Relaxed structures: Fm-3m SrCl2(111) on R-3m Ca2PI(0001)

3 cells of SrCl2(111) on 4 of Ca2PI(0001), with [11-2] along [1-210]; the film is strained by +0.6% and +0.6% in the plane and −0.6% along its normal. The learned potential PET-MAD placed the film on the substrate, for up to three pairs of terminations. DFT then relaxed up to 6 Å on each side of the interface, with the rest of the substrate held and the rest of the film rigid, and the same atoms of each slab alone.

The interface (24 Ca, 30 Cl, 12 I, 12 P and 15 Sr atoms), relaxed in r2SCAN+rVV10:
93
Lattice="-8.578 0 0 4.289 -7.4288 0 0 0 56" pbc="T T F"
I 2.019 -6.265 7.358
I -0.126 -2.55 7.358
Ca 2.006 -3.798 9.405
Ca -0.139 -0.083 9.405
Ca 0.105 -7.373 9.584
Ca -2.04 -3.659 9.584
P -4.289 -4.953 10.79
P -6.433 -1.239 10.79
P -0.006 -4.959 11.026
P -2.15 -1.245 11.026
Ca -2.199 -6.225 12.267
Ca 2.193 -6.166 12.347
Ca -4.344 -2.511 12.267
Ca 0.048 -2.452 12.347
I -2.144 -3.714 14.58
I 2.145 -3.714 14.58
I -4.289 0 14.58
I 0 0 14.58
Ca -4.289 -4.952 16.863
Ca 0 -4.952 16.863
Ca -6.434 -1.238 16.863
Ca -2.144 -1.238 16.863
P -2.145 -6.191 18.27
P 2.144 -6.191 18.27
P -4.289 -2.476 18.27
P 0 -2.476 18.27
Ca -2.144 -3.714 19.677
Ca 2.145 -3.714 19.677
Ca -4.289 0 19.677
Ca 0 0 19.677
I -4.289 -4.952 21.96
I 0 -4.952 21.96
I -6.434 -1.238 21.96
I -2.144 -1.238 21.96
Ca -2.14 -6.174 24.203
Ca 2.127 -6.142 24.249
Ca 0.022 -2.493 24.244
Ca -4.323 -2.486 24.264
P -4.291 -7.404 25.565
P -2.162 -3.707 25.633
P -4.302 -0.004 25.627
P -6.427 -3.703 25.731
Ca -2.1 -1.211 26.952
Ca -6.494 -1.142 27.044
Ca -4.229 -5.005 27.105
Ca -0.077 -4.971 27.092
Cl -2.147 -6.235 28.825
I 2.042 -6.262 29.146
I -0.022 -2.4 29.211
Cl -4.091 -3.262 30.211
Sr -2.515 -5.521 31.641
Sr 1.835 -3.681 31.642
Sr -2.981 -0.86 31.713
Cl -5.961 -0.995 32.31
Cl 0.173 -5.806 32.45
Cl 3.406 -6.103 32.541
Cl -1.291 -2.976 32.593
Cl -2.644 -5.745 34.634
Cl 1.679 -3.358 34.571
Cl -2.787 -0.831 34.639
Sr 3.029 -5.789 35.568
Sr -1.26 -3.312 35.568
Sr -5.549 -0.836 35.568
Cl 0.169 -5.789 36.56
Cl -4.12 -3.313 36.56
Cl 0.169 -0.837 36.56
Cl 3.029 -5.789 38.572
Cl -1.26 -3.313 38.572
Cl -5.549 -0.837 38.572
Sr 0.17 -5.789 39.565
Sr -4.119 -3.312 39.565
Sr 0.17 -0.836 39.565
Cl -2.69 -5.789 40.556
Cl 1.599 -3.313 40.556
Cl -2.69 -0.837 40.556
Cl 0.169 -5.789 42.569
Cl -4.12 -3.313 42.569
Cl 0.169 -0.837 42.569
Sr -2.689 -5.789 43.561
Sr 1.599 -3.312 43.561
Sr -2.689 -0.836 43.561
Cl 3.027 -5.79 44.544
Cl -1.262 -3.313 44.544
Cl -5.551 -0.837 44.544
Cl -2.691 -5.789 46.545
Cl 1.597 -3.313 46.545
Cl -2.691 -0.837 46.545
Sr 3.026 -5.792 47.526
Sr -1.263 -3.315 47.526
Sr -5.552 -0.839 47.526
Cl 0.171 -5.786 48.61
Cl -4.118 -3.31 48.61
Cl 0.171 -0.834 48.61

The strained slab of Fm-3m SrCl2(111) alone (30 Cl and 15 Sr atoms), relaxed in r2SCAN+rVV10:
45
Lattice="-8.578 0 0 4.289 -7.4288 0 0 0 32" pbc="T T F"
Cl 0.154 -5.768 6.954
Cl -4.135 -3.292 6.954
Cl 0.154 -0.816 6.954
Sr -2.706 -5.767 8.039
Sr 1.583 -3.291 8.039
Sr -2.706 -0.815 8.039
Cl 3.012 -5.767 9.019
Cl -1.277 -3.291 9.019
Cl -5.566 -0.815 9.019
Cl -2.706 -5.767 11.021
Cl 1.583 -3.291 11.021
Cl -2.706 -0.815 11.021
Sr 3.013 -5.767 12.004
Sr -1.276 -3.291 12.004
Sr -5.565 -0.815 12.004
Cl 0.153 -5.768 12.995
Cl -4.136 -3.291 12.995
Cl 0.153 -0.815 12.995
Cl 3.013 -5.768 15.008
Cl -1.276 -3.291 15.008
Cl -5.566 -0.815 15.008
Sr 0.154 -5.767 16
Sr -4.135 -3.291 16
Sr 0.154 -0.815 16
Cl -2.706 -5.768 16.992
Cl 1.583 -3.291 16.992
Cl -2.706 -0.815 16.992
Cl 0.153 -5.768 19.005
Cl -4.136 -3.291 19.005
Cl 0.153 -0.815 19.005
Sr -2.706 -5.767 19.997
Sr 1.583 -3.291 19.997
Sr -2.706 -0.815 19.997
Cl 3.011 -5.768 20.98
Cl -1.278 -3.292 20.98
Cl -5.567 -0.816 20.98
Cl -2.708 -5.768 22.981
Cl 1.581 -3.292 22.981
Cl -2.708 -0.816 22.981
Sr 3.01 -5.77 23.962
Sr -1.279 -3.294 23.962
Sr -5.568 -0.818 23.962
Cl 0.155 -5.765 25.046
Cl -4.134 -3.288 25.046
Cl 0.155 -0.812 25.046
